Relaxed crystal structures

CuCo2S4 (Fd-3m), relaxed in PBE:
{"group": "Fd-3m", "origin": 2, "cell": {"a": 9.478}, "sites": [["Cu", "8a", 0.125, 0.125, 0.125], ["Co", "16d", 0.5, 0.5, 0.5], ["S", "32e", 0.2629, 0.2629, 0.2629]]}

Cu2B2S3 (C2/m), relaxed in PBE:
{"group": "C2/m", "cell": {"a": 5.78, "b": 9.854, "c": 7.259, "beta": 83.35}, "sites": [["Cu", "4i", -0.0215, 0, 0.1778], ["Cu", "4i", 0.7263, 0, 0.4736], ["B", "8j", -0.0127, 0.329, 0.1192], ["S", "4i", 0.351, 0, 0.2228], ["S", "8j", 0.7727, 0.1897, 0.234]]}

CuB6S3 (R-3), relaxed in PBE:
{"group": "R-3", "cell": {"a": 9.649, "c": 9.094}, "sites": [["Cu", "6c", 0, 0, 0.3754], ["B", "18f", 0.1289, 0.0722, 0.1533], ["B", "18f", 0.204, 0.0947, -0.0258], ["S", "18f", 0.2465, 0.1896, 0.3292]]}

CuBe2BS4 (I-4), relaxed in PBE:
{"group": "I-4", "cell": {"a": 4.858, "c": 9.799}, "sites": [["Be", "2a", 0, 0, 0], ["B", "2b", 0, 0, 0.5], ["Be", "2c", 0, 0.5, 0.25], ["Cu", "2d", 0, 0.5, 0.75], ["S", "8g", 0.2537, 0.2793, 0.1151]]}
